Relaxed structures: I4/mmm In(110) on P21/m TaS3(10-2)

6 cells of In(110) on 1 of TaS3(10-2), with [1-11] along [010]; the film is strained by +2.0% and +0.6% in the plane and −2.3% along its normal. The learned potential PET-MAD placed the film on the substrate, for up to three pairs of terminations. DFT then relaxed up to 6 Å on each side of the interface, with the rest of the substrate held and the rest of the film rigid, and the same atoms of each slab alone.

The interface (30 In, 36 S and 12 Ta atoms), relaxed in r2SCAN+rVV10:
78
Lattice="3.3477 0 0 0 20.2998 0 0 0 38.4" pbc="T T F"
S 2.51 4.533 7.162
S 2.516 9.431 7.627
S 2.511 2.536 7.796
S 2.517 12.63 8.31
Ta 0.844 10.749 8.697
Ta 0.837 4.022 8.963
S 0.839 6.605 8.996
S 2.507 20.182 8.989
S 2.516 11.889 10.228
S 2.511 17.675 10.361
S 0.835 2.047 10.635
S 2.51 4.635 10.695
Ta 2.515 7.338 10.719
S 0.841 9.221 10.712
Ta 0.836 19.535 10.656
S 0.837 14.999 10.781
S 2.509 0.091 12.335
Ta 2.51 16.023 12.346
Ta 2.51 2.658 12.364
S 0.837 6.812 12.411
S 0.839 14.17 12.684
S 0.837 17.731 12.972
S 0.837 4.161 13.496
S 2.511 11.236 13.729
S 0.837 2.174 14.185
S 2.511 9.25 14.418
S 2.505 15.976 14.957
S 2.506 19.568 15.188
S 2.509 6.748 15.506
Ta 0.837 10.773 15.533
S 0.834 13.343 15.488
Ta 0.832 17.716 15.554
Ta 2.506 14.171 17.134
S 2.507 18.774 17.109
S 2.524 4.343 17.246
Ta 0.844 6.199 17.188
S 0.833 8.877 17.264
S 2.511 11.454 17.251
S 0.866 1.64 17.439
S 0.827 16.055 17.54
S 2.508 6.948 18.943
S 0.846 13.545 18.894
Ta 2.507 9.535 18.995
Ta 2.535 2.544 19.096
S 0.864 0.703 19.369
S 0.834 11.074 20.11
S 0.87 3.903 20.251
In 0.513 16.724 20.341
S 0.831 9.042 20.828
In 1.537 6.201 21.496
In 2.126 14.321 21.477
In 0.777 19.338 21.845
In 2.475 1.897 22.096
In 2.315 12.169 23.741
In 0.641 9.528 24.043
In 2.339 17.669 24.031
In 3.226 6.609 24.148
In 0.909 3.648 24.241
In 0.578 14.975 24.227
In 0.492 0.431 24.612
In 2.131 2.228 26.792
In 2.131 5.612 26.792
In 2.131 8.995 26.792
In 2.131 12.379 26.792
In 2.131 15.762 26.792
In 2.131 19.145 26.792
In 0.458 0.529 29.074
In 0.458 3.912 29.074
In 0.458 7.296 29.074
In 0.458 10.679 29.074
In 0.458 14.062 29.074
In 0.458 17.445 29.074
In 2.132 2.225 31.378
In 2.132 5.609 31.378
In 2.132 8.992 31.378
In 2.132 12.375 31.378
In 2.132 15.758 31.378
In 2.132 19.142 31.378

The slab of P21/m TaS3(10-2) alone (36 S and 12 Ta atoms), relaxed in r2SCAN+rVV10:
48
Lattice="3.3477 0 0 0 20.2998 0 0 0 26.88" pbc="T T F"
S 2.51 4.533 6.644
S 2.516 9.431 7.109
S 2.511 2.536 7.278
S 2.517 12.63 7.792
Ta 0.844 10.749 8.179
Ta 0.837 4.022 8.445
S 0.839 6.605 8.478
S 2.507 20.182 8.471
S 2.516 11.889 9.71
S 2.511 17.675 9.843
S 0.835 2.047 10.116
Ta 0.836 19.535 10.137
S 2.51 4.635 10.177
Ta 2.515 7.338 10.2
S 0.841 9.221 10.194
S 0.837 14.999 10.262
S 2.509 0.091 11.817
Ta 2.51 2.658 11.845
Ta 2.51 16.023 11.828
S 0.837 6.812 11.893
S 0.839 14.17 12.166
S 0.837 17.731 12.454
S 0.837 4.161 12.977
S 2.511 11.236 13.21
S 0.837 2.174 13.667
S 2.511 9.25 13.9
S 2.511 15.96 14.413
S 2.511 19.54 14.697
S 2.513 6.709 15.04
Ta 0.837 10.759 15.018
S 0.837 13.325 15.008
Ta 0.837 17.682 15.044
S 2.513 4.24 16.577
S 2.511 18.721 16.603
Ta 0.839 6.127 16.74
S 0.838 8.823 16.721
S 2.511 11.404 16.746
Ta 2.511 14.171 16.694
S 0.837 16.034 17.02
S 0.84 1.557 17.11
S 2.513 6.876 18.434
S 0.837 13.537 18.379
Ta 2.512 9.456 18.451
Ta 2.514 2.761 18.597
S 0.84 0.889 19.053
S 0.84 4.138 19.642
S 0.838 10.955 19.597
S 0.838 8.955 20.254

The strained slab of I4/mmm In(110) alone (30 In atoms), relaxed in r2SCAN+rVV10:
30
Lattice="3.3477 0 0 0 20.2998 0 0 0 22.4" pbc="T T F"
In 1.977 2.194 6.538
In 1.977 5.577 6.538
In 1.977 8.961 6.538
In 1.977 12.344 6.538
In 1.977 15.727 6.538
In 1.977 19.111 6.538
In 0.304 0.502 8.887
In 0.304 3.885 8.887
In 0.304 7.269 8.887
In 0.304 10.652 8.887
In 0.304 14.035 8.887
In 0.304 17.419 8.887
In 1.978 2.194 11.2
In 1.978 5.577 11.2
In 1.978 8.961 11.2
In 1.978 12.344 11.2
In 1.978 15.727 11.2
In 1.978 19.111 11.2
In 0.305 0.495 13.482
In 0.305 3.878 13.482
In 0.305 7.261 13.482
In 0.305 10.645 13.482
In 0.305 14.028 13.482
In 0.305 17.411 13.482
In 1.979 2.191 15.786
In 1.979 5.574 15.786
In 1.979 8.957 15.786
In 1.979 12.341 15.786
In 1.979 15.724 15.786
In 1.979 19.107 15.786

The interface (30 In, 36 S and 12 Ta atoms), relaxed in r2SCAN+rVV10:
78
Lattice="3.3477 0 0 0 20.2998 0 0 0 40.32" pbc="T T F"
S 2.509 13.411 6.696
S 2.512 10.755 7.935
Ta 0.838 12.607 8.245
S 0.835 16.102 8.168
S 0.836 8.06 8.385
Ta 2.512 9.132 9.93
S 2.512 13.588 9.883
Ta 2.511 16.1 9.87
S 0.84 7.279 10.301
S 0.839 10.86 10.549
S 0.837 17.602 11.07
S 2.509 4.369 11.327
S 0.833 15.654 11.722
S 2.512 2.377 12.001
S 2.512 9.106 12.529
S 2.512 12.662 12.782
Ta 0.838 3.888 13.141
S 0.836 6.46 13.135
Ta 0.838 10.819 13.153
S 2.51 20.145 13.213
S 2.511 17.65 14.56
S 2.511 11.873 14.704
Ta 2.511 7.309 14.807
S 0.837 1.969 14.855
S 2.511 4.553 14.851
Ta 0.837 19.513 14.899
S 0.837 14.949 15.002
S 0.837 9.172 15.146
S 0.837 6.685 16.507
S 2.511 0.059 16.585
Ta 2.511 2.64 16.578
Ta 2.51 15.998 16.551
S 0.836 14.125 16.891
S 0.836 17.716 17.19
S 0.837 4.163 17.703
S 2.505 10.932 18.024
S 0.837 2.168 18.398
S 2.505 9.122 19.019
S 2.508 15.942 19.148
S 2.508 19.544 19.408
S 0.832 13.267 19.678
Ta 0.834 17.682 19.759
Ta 0.831 10.809 19.907
Ta 2.506 14.08 21.346
S 2.507 18.75 21.336
S 2.505 11.237 21.635
S 0.833 15.959 21.686
S 0.831 13.575 23.16
In 0.804 2.239 24.103
In 0.772 5.211 24.149
In 0.838 8.173 24.15
In 0.818 11.121 24.287
In 0.794 19.573 24.331
In 0.823 16.546 24.39
In 2.488 15.115 26.645
In 2.474 1.606 26.749
In 2.462 4.904 26.797
In 2.49 8.271 26.823
In 2.49 11.947 26.777
In 2.476 18.637 26.888
In 0.803 3.338 29.065
In 0.803 6.722 29.065
In 0.803 10.105 29.065
In 0.803 13.488 29.065
In 0.803 16.872 29.065
In 0.803 20.255 29.065
In 2.478 1.639 31.347
In 2.478 5.022 31.347
In 2.478 8.405 31.347
In 2.478 11.789 31.347
In 2.478 15.172 31.347
In 2.478 18.555 31.347
In 0.804 3.335 33.651
In 0.804 6.718 33.651
In 0.804 10.102 33.651
In 0.804 13.485 33.651
In 0.804 16.868 33.651
In 0.804 20.252 33.651

The slab of P21/m TaS3(10-2) alone (36 S and 12 Ta atoms), relaxed in r2SCAN+rVV10:
48
Lattice="3.3477 0 0 0 20.2998 0 0 0 30.24" pbc="T T F"
S 2.509 13.411 6.96
S 2.512 10.755 8.199
S 0.835 16.102 8.432
Ta 0.838 12.607 8.509
S 0.836 8.06 8.649
S 2.512 13.588 10.147
Ta 2.511 16.1 10.134
Ta 2.512 9.132 10.194
S 0.84 7.279 10.565
S 0.839 10.86 10.813
S 0.837 17.602 11.334
S 2.509 4.369 11.591
S 0.833 15.654 11.986
S 2.512 2.377 12.265
S 2.512 9.106 12.793
S 2.512 12.662 13.046
Ta 0.838 3.888 13.405
S 0.836 6.46 13.399
Ta 0.838 10.819 13.417
S 2.51 20.145 13.477
S 2.511 17.65 14.824
S 2.511 11.873 14.968
S 0.837 1.969 15.119
S 2.511 4.553 15.115
Ta 2.511 7.309 15.071
Ta 0.837 19.513 15.163
S 0.837 14.949 15.267
S 0.837 9.172 15.411
S 2.511 0.061 16.844
Ta 2.511 2.638 16.842
S 0.837 6.678 16.765
Ta 2.511 16.005 16.815
S 0.837 14.15 17.183
S 0.836 17.728 17.446
S 0.837 4.156 17.963
S 2.511 11.149 18.21
S 0.836 2.161 18.656
S 2.51 9.225 18.917
S 2.511 15.968 19.415
S 2.512 19.559 19.691
S 0.837 13.258 20.035
Ta 0.837 17.698 20.044
Ta 0.836 10.757 20.087
S 2.51 18.757 21.599
Ta 2.512 14.224 21.679
S 2.511 10.777 21.806
S 0.838 16.069 22.016
S 0.838 13.434 23.235
